Relaxed structures: Pnma CoB(210) on P63/mmc WSe2(0001)

3 cells of CoB(210) on 10 of WSe2(0001), with [1-21] along [5-4-10]; the film is strained by +3.3% and −1.2% in the plane and −0.5% along its normal. The learned potential PET-MAD placed the film on the substrate, for up to three pairs of terminations. DFT then relaxed up to 6 Å on each side of the interface, with the rest of the substrate held and the rest of the film rigid, and the same atoms of each slab alone.

The interface (72 B, 72 Co, 80 Se and 40 W atoms), relaxed in r2SCAN+rVV10:
264
Lattice="-1.6497 8.5719 0 -9.8979 -5.7146 0 0 0 50.4" pbc="T T F"
Se -9.892 -1.912 7.351
Se -6.592 -1.912 7.351
Se -8.242 0.946 7.351
Se -4.942 0.946 7.351
Se -1.643 0.946 7.351
Se -9.892 3.803 7.351
Se -6.592 3.803 7.351
Se -3.293 3.803 7.351
Se -4.942 6.66 7.351
Se -1.643 6.66 7.351
W -9.894 -3.816 9.014
W -8.245 -0.959 9.014
W -4.945 -0.959 9.014
W -9.894 1.898 9.014
W -6.595 1.898 9.014
W -3.296 1.898 9.014
W -8.245 4.755 9.014
W -4.945 4.755 9.014
W -1.646 4.755 9.014
W -3.296 7.613 9.014
Se -9.894 -1.912 10.675
Se -6.595 -1.912 10.675
Se -8.245 0.945 10.675
Se -4.945 0.945 10.675
Se -1.646 0.945 10.675
Se -9.894 3.803 10.675
Se -6.595 3.803 10.675
Se -3.295 3.803 10.675
Se -4.945 6.66 10.675
Se -1.646 6.66 10.675
Se -9.898 -3.81 13.991
Se -6.599 -3.81 13.991
Se -8.248 -0.952 13.991
Se -4.949 -0.952 13.991
Se -1.65 -0.952 13.991
Se -9.898 1.905 13.991
Se -6.599 1.905 13.991
Se -3.299 1.905 13.991
Se -4.949 4.762 13.991
Se -1.65 4.762 13.991
W -8.248 -4.762 15.657
W -9.898 -1.905 15.657
W -6.599 -1.905 15.657
W -3.299 -1.905 15.657
W -8.248 0.952 15.657
W -4.949 0.952 15.657
W -1.65 0.952 15.657
W -6.599 3.81 15.657
W -3.299 3.81 15.657
W -1.65 6.667 15.657
Se -9.898 -3.81 17.323
Se -6.599 -3.81 17.323
Se -8.248 -0.952 17.323
Se -4.949 -0.952 17.323
Se -1.65 -0.952 17.323
Se -9.898 1.905 17.323
Se -6.599 1.905 17.323
Se -3.299 1.905 17.323
Se -4.949 4.762 17.323
Se -1.65 4.762 17.323
Se -8.248 -4.762 20.532
Se -9.898 -1.905 20.532
Se -6.599 -1.905 20.532
Se -3.299 -1.905 20.532
Se -8.248 0.952 20.532
Se -4.949 0.952 20.532
Se -1.65 0.952 20.532
Se -6.599 3.81 20.532
Se -3.299 3.81 20.532
Se -1.65 6.667 20.532
W -9.898 -3.81 22.199
W -6.599 -3.81 22.199
W -8.248 -0.952 22.199
W -4.949 -0.952 22.199
W -1.65 -0.952 22.199
W -9.898 1.905 22.199
W -6.599 1.905 22.199
W -3.299 1.905 22.199
W -4.949 4.762 22.199
W -1.65 4.762 22.199
Se -8.248 -4.762 23.865
Se -9.898 -1.905 23.865
Se -6.599 -1.905 23.865
Se -3.299 -1.905 23.865
Se -8.248 0.952 23.865
Se -4.949 0.952 23.865
Se -1.65 0.952 23.865
Se -6.599 3.81 23.865
Se -3.299 3.81 23.865
Se -1.65 6.667 23.865
Se -9.898 -0.003 27.049
Se -1.67 2.849 27.049
Se -1.659 8.549 27.042
Se -8.218 -2.863 27.056
Se -6.595 0.031 27.084
Se -3.307 -0.008 27.067
Se -8.244 2.881 27.122
Se -6.565 5.701 27.149
Se -3.332 5.665 27.121
Se -4.976 2.868 27.159
W -9.901 -3.814 28.688
W -8.249 -0.954 28.713
W -4.954 -0.933 28.75
W -9.914 1.896 28.728
W -3.295 1.884 28.748
W -1.63 4.744 28.731
W -3.3 7.599 28.725
W -6.601 -3.783 28.786
W -6.631 1.901 28.803
W -4.944 4.746 28.861
Se -8.29 -2.854 30.378
Se -9.879 -0.019 30.379
Se -6.623 -0.012 30.416
Se -3.276 -0.022 30.384
Se -0.027 0.007 30.352
Se -1.627 2.833 30.376
Se -4.959 -2.774 30.491
Se -4.95 2.763 30.494
Se -8.328 2.888 30.461
Se -3.222 5.711 30.459
Co -8.694 3.022 32.834
Co -2.908 5.701 32.842
B -6.498 -3.56 32.935
B -10.348 -2.565 32.906
Co -5.082 -2.009 32.916
B -4.494 0.059 32.856
B -8.365 0.989 32.906
Co -4.882 2.14 32.879
B -4.295 4.094 32.935
B -2.287 7.696 32.886
Co -8.961 -0.976 33.025
Co -1.019 1.165 33.044
Co -6.526 0.1 33.217
Co -8.549 -3.464 33.328
Co -2.688 -0.81 33.316
B -10.788 3.088 33.342
B -7.115 -1.93 33.376
Co -10.387 1.088 33.367
B -3.122 1.199 33.376
B -6.937 2.112 33.358
Co -2.513 3.223 33.366
Co -6.343 4.153 33.388
B -1.086 4.761 33.361
B -4.91 5.704 33.381
B -5.904 -1.258 34.643
B -9.848 -4.361 34.694
B -9.767 -0.325 34.709
B -3.838 2.317 34.675
B -7.672 3.252 34.665
B -3.705 6.361 34.667
Co -4.443 0.316 34.847
Co -6.445 -3.275 34.904
Co -10.289 -2.339 34.895
Co -8.267 1.253 34.857
Co -4.25 4.353 34.911
Co -2.244 7.95 34.878
Co -4.092 -2.182 35.228
Co -5.9 2.339 35.226
Co -9.729 3.289 35.199
Co -1.902 5.432 35.211
Co -7.926 -1.238 35.255
Co -2.075 1.397 35.258
B -8.516 -3.274 35.408
B -2.642 -0.629 35.39
B -6.475 0.316 35.372
B -10.338 1.272 35.403
B -2.485 3.404 35.412
B -6.326 4.35 35.415
B -5.373 -3.072 36.649
B -9.226 -2.124 36.647
B -1.437 0.022 36.647
B -5.282 0.974 36.635
B -9.128 1.929 36.635
B -3.174 4.55 36.646
Co -9.834 -4.155 36.781
Co -5.84 -1.055 36.776
Co -9.699 -0.107 36.785
Co -3.796 2.523 36.786
Co -7.64 3.469 36.778
Co -3.645 6.562 36.777
Co -7.45 -3.036 37.185
Co -3.478 0.046 37.191
Co -7.327 0.999 37.191
Co -11.177 1.951 37.191
Co -1.401 3.631 37.185
Co -5.25 4.584 37.185
B -4.078 -1.976 37.34
B -7.927 -1.024 37.34
B -1.969 1.599 37.338
B -5.818 2.552 37.338
B -9.668 3.504 37.338
B -1.879 5.643 37.34
B -4.738 -0.828 38.571
B -8.588 0.124 38.571
B -0.788 2.262 38.572
B -4.637 3.215 38.572
B -8.486 4.167 38.572
B -2.539 6.791 38.571
Co -5.331 -2.852 38.722
Co -9.18 -1.9 38.722
Co -1.361 0.231 38.725
Co -5.21 1.184 38.725
Co -9.059 2.136 38.725
Co -3.131 4.767 38.722
Co -8.885 -4.408 39.148
Co -6.82 -0.826 39.138
Co -10.669 0.127 39.138
Co -2.836 2.259 39.148
Co -6.685 3.212 39.148
Co -4.621 6.794 39.138
B -7.387 -2.843 39.273
B -3.433 0.25 39.274
B -7.283 1.202 39.274
B -11.132 2.155 39.274
B -1.339 3.824 39.273
B -5.188 4.777 39.273
B -6.193 -2.218 40.531
B -10.042 -1.265 40.531
B -0.287 0.411 40.533
B -4.136 1.363 40.533
B -7.985 2.316 40.533
B -3.994 5.402 40.531
Co -4.735 -0.643 40.627
Co -8.584 0.31 40.627
Co -0.707 2.442 40.637
Co -4.556 3.395 40.637
Co -8.405 4.347 40.637
Co -2.535 6.977 40.627
Co -2.356 0.416 41.045
Co -6.205 1.368 41.045
Co -10.054 2.321 41.045
Co -8.255 -2.222 41.06
Co -2.206 4.445 41.06
Co -6.055 5.397 41.06
B -8.868 -4.208 41.22
B -2.9 -1.589 41.213
B -6.749 -0.636 41.213
B -10.598 0.316 41.213
B -2.819 2.459 41.22
B -6.668 3.412 41.22
B -9.576 -3.127 42.638
Co -6.154 -2.075 42.565
Co -10.003 -1.122 42.565
B -5.566 -0.041 42.618
Co -0.27 0.558 42.562
B -9.415 0.912 42.618
Co -4.119 1.511 42.562
Co -7.968 2.463 42.562
B -3.527 3.539 42.638
B -7.376 4.492 42.638
Co -3.954 5.545 42.565
B -3.366 7.579 42.618
Co -7.824 -4.083 42.866
Co -3.75 -1.009 42.87
Co -7.599 -0.057 42.87
Co -1.775 2.584 42.866
Co -5.625 3.537 42.866
Co -1.55 6.61 42.87
B -8.175 -2.026 43.092
B -2.347 0.618 43.089
B -6.196 1.57 43.089
B -10.045 2.523 43.089
B -2.126 4.641 43.092
B -5.975 5.593 43.092

The strained slab of Pnma CoB(210) alone (72 B and 72 Co atoms), relaxed in r2SCAN+rVV10:
144
Lattice="-1.6497 8.5719 0 -9.8979 -5.7146 0 0 0 24" pbc="T T F"
B -6.504 -3.548 6.878
B -10.353 -2.596 6.878
B -4.512 0.039 6.879
B -8.361 0.992 6.879
B -4.304 4.071 6.878
B -2.312 7.659 6.879
Co -5.104 -1.942 7.07
Co -8.954 -0.99 7.07
Co -1.019 1.129 7.077
Co -4.868 2.081 7.077
Co -8.717 3.034 7.077
Co -2.905 5.677 7.07
B -3.115 1.144 7.339
B -6.964 2.097 7.339
B -10.813 3.049 7.339
Co -8.58 -3.495 7.38
B -7.13 -1.944 7.354
Co -2.688 -0.858 7.376
Co -6.537 0.094 7.376
Co -10.386 1.047 7.376
Co -2.531 3.172 7.38
Co -6.38 4.125 7.38
B -1.081 4.723 7.354
B -4.93 5.675 7.354
B -9.88 -4.432 8.74
B -5.931 -1.339 8.742
B -9.78 -0.386 8.742
B -3.832 2.235 8.74
B -7.681 3.187 8.74
B -3.732 6.281 8.742
Co -6.47 -3.355 8.904
Co -10.319 -2.403 8.904
Co -4.458 0.243 8.891
Co -8.307 1.196 8.891
Co -4.27 4.264 8.904
Co -2.258 7.862 8.891
Co -4.092 -2.272 9.302
Co -7.941 -1.32 9.302
Co -2.091 1.316 9.295
Co -5.94 2.268 9.295
Co -9.789 3.221 9.295
Co -1.893 5.347 9.302
B -8.541 -3.332 9.436
B -2.657 -0.698 9.434
B -6.506 0.255 9.434
B -10.356 1.207 9.434
B -2.493 3.335 9.436
B -6.342 4.287 9.436
B -9.251 -2.187 10.682
B -1.448 -0.046 10.685
B -5.297 0.906 10.685
B -9.147 1.859 10.685
B -3.202 4.48 10.682
B -7.051 5.432 10.682
Co -9.857 -4.208 10.825
Co -5.862 -1.122 10.83
Co -9.711 -0.17 10.83
Co -3.808 2.459 10.825
Co -7.657 3.412 10.825
Co -3.662 6.497 10.83
Co -7.47 -3.104 11.23
Co -3.498 -0.022 11.236
Co -7.347 0.931 11.236
Co -11.197 1.883 11.236
Co -1.421 3.563 11.23
Co -5.27 4.516 11.23
B -4.098 -2.044 11.385
B -7.947 -1.092 11.385
B -1.989 1.531 11.383
B -5.838 2.484 11.383
B -9.688 3.436 11.383
B -1.898 5.575 11.385
B -4.758 -0.896 12.617
B -8.607 0.056 12.617
B -0.807 2.194 12.618
B -4.657 3.146 12.618
B -8.506 4.099 12.618
B -2.559 6.723 12.617
Co -5.351 -2.921 12.767
Co -9.2 -1.968 12.767
Co -1.381 0.163 12.77
Co -5.23 1.115 12.77
Co -9.079 2.068 12.77
Co -3.151 4.699 12.767
Co -8.905 -4.476 13.193
Co -6.84 -0.894 13.184
Co -10.689 0.059 13.184
Co -2.856 2.191 13.193
Co -6.705 3.143 13.193
Co -4.641 6.726 13.184
B -7.407 -2.911 13.318
B -3.453 0.181 13.319
B -7.302 1.134 13.319
B -11.152 2.086 13.319
B -1.359 3.756 13.318
B -5.208 4.708 13.318
B -6.213 -2.286 14.577
B -10.062 -1.334 14.577
B -0.307 0.343 14.579
B -4.156 1.295 14.579
B -8.005 2.248 14.579
B -4.013 5.333 14.577
Co -4.755 -0.711 14.673
Co -8.604 0.241 14.673
Co -0.727 2.374 14.682
Co -4.576 3.326 14.682
Co -8.425 4.279 14.682
Co -2.555 6.908 14.673
Co -8.275 -2.29 15.105
Co -2.376 0.347 15.09
Co -6.225 1.3 15.09
Co -10.074 2.252 15.09
Co -2.226 4.377 15.105
Co -6.075 5.329 15.105
B -8.888 -4.276 15.266
B -2.92 -1.657 15.258
B -6.769 -0.704 15.258
B -10.618 0.248 15.258
B -2.839 2.391 15.266
B -6.688 3.343 15.266
Co -6.174 -2.143 16.61
Co -10.023 -1.19 16.61
Co -0.29 0.49 16.608
Co -4.139 1.442 16.608
Co -7.988 2.395 16.608
Co -3.974 5.477 16.61
B -9.595 -3.196 16.683
B -5.586 -0.109 16.664
B -9.435 0.844 16.664
B -3.547 3.471 16.683
B -7.396 4.424 16.683
B -3.386 7.511 16.664
Co -7.844 -4.151 16.911
Co -3.77 -1.078 16.915
Co -7.619 -0.125 16.915
Co -1.795 2.516 16.911
Co -5.644 3.469 16.911
Co -1.57 6.542 16.915
B -8.195 -2.094 17.138
B -2.367 0.55 17.135
B -6.216 1.502 17.135
B -10.065 2.455 17.135
B -2.146 4.573 17.138
B -5.995 5.525 17.138
